Relaxed structures: YPt5Al2

In YPt5Al2, a fraction x of the Al atoms was replaced by Ga. Every composition used one cell of 16 atoms with 4 of these sites, and the atoms and the lattice relaxed.

YPt5Al2 (Fmmm), relaxed in r2SCAN (VASP):
{"group": "Fmmm", "cell": {"a": 5.789, "b": 5.791, "c": 15.08}, "sites": [["Al", "8i", 0, 0, 0.2521], ["Pt", "4b", 0, 0, 0.5], ["Pt", "16j", 0.25, 0.25, 0.1444], ["Y", "4a", 0, 0, 0]]}

YPt5Al2 (Fmmm), relaxed in PBEsol (VASP):
{"group": "Fmmm", "cell": {"a": 5.756, "b": 5.757, "c": 14.985}, "sites": [["Al", "8i", 0, 0, 0.2521], ["Pt", "4b", 0, 0, 0.5], ["Pt", "16j", 0.25, 0.25, 0.1429], ["Y", "4a", 0, 0, 0]]}

Y2Pt10Al3Ga (Amm2), relaxed in PBEsol (VASP):
{"group": "Amm2", "cell": {"a": 5.761, "b": 5.76, "c": 15.003}, "sites": [["Al", "2a", 0, 0, 0.7475], ["Al", "2b", 0.5, 0, 0.2478], ["Al", "2b", 0.5, 0, 0.7521], ["Ga", "2a", 0, 0, 0.2527], ["Pt", "2a", 0, 0, 0.4999], ["Pt", "2b", 0.5, 0, 0.9993], ["Pt", "8f", 0.2505, 0.2492, 0.8577], ["Pt", "8f", 0.2512, 0.2491, 0.6424], ["Y", "2a", 0, 0, 0], ["Y", "2b", 0.5, 0, 0.5002]]}

YPt5AlGa (Fmm2), relaxed in r2SCAN (VASP):
{"group": "Fmm2", "cell": {"a": 5.801, "b": 5.803, "c": 15.11}, "sites": [["Al", "4a", 0, 0, 0.2527], ["Ga", "4a", 0, 0, 0.7471], ["Pt", "4a", 0, 0, 0.5008], ["Pt", "8b", 0.25, 0.25, 0.1431], ["Pt", "8b", 0.25, 0.25, 0.3568], ["Y", "4a", 0, 0, 0.9997]]}

YPt5AlGa (Fmm2), relaxed in PBEsol (VASP):
{"group": "Fmm2", "cell": {"a": 5.761, "b": 5.763, "c": 15.03}, "sites": [["Al", "4a", 0, 0, 0.2526], ["Ga", "4a", 0, 0, 0.7473], ["Pt", "4a", 0, 0, 0.5007], ["Pt", "8b", 0.25, 0.25, 0.1416], ["Pt", "8b", 0.25, 0.25, 0.3583], ["Y", "4a", 0, 0, 0.9997]]}

Y2Pt10AlGa3 (Amm2), relaxed in PBEsol (VASP):
{"group": "Amm2", "cell": {"a": 5.769, "b": 5.768, "c": 15.038}, "sites": [["Al", "2a", 0, 0, 0.7474], ["Ga", "2a", 0, 0, 0.2529], ["Ga", "2b", 0.5, 0, 0.2466], ["Ga", "2b", 0.5, 0, 0.7532], ["Pt", "2a", 0, 0, 0.4999], ["Pt", "2b", 0.5, 0, 0.9994], ["Pt", "8f", 0.2489, 0.2492, 0.8589], ["Pt", "8f", 0.2495, 0.2492, 0.6412], ["Y", "2a", 0, 0, 0], ["Y", "2b", 0.5, 0, 0.5003]]}

YPt5Ga2 (Fmmm), relaxed in r2SCAN (VASP):
{"group": "Fmmm", "cell": {"a": 5.815, "b": 5.817, "c": 15.135}, "sites": [["Ga", "8i", 0, 0, 0.2536], ["Pt", "4b", 0, 0, 0.5], ["Pt", "16j", 0.25, 0.25, 0.1419], ["Y", "4a", 0, 0, 0]]}

YPt5Ga2 (started in Fmmm), relaxed in PBEsol (VASP):
{"group": "I4/mmm", "cell": {"a": 4.08, "c": 15.067}, "sites": [["Ga", "4e", 0, 0, 0.2534], ["Pt", "2b", 0, 0, 0.5], ["Pt", "8g", 0, 0.5, 0.1405], ["Y", "2a", 0, 0, 0]]}
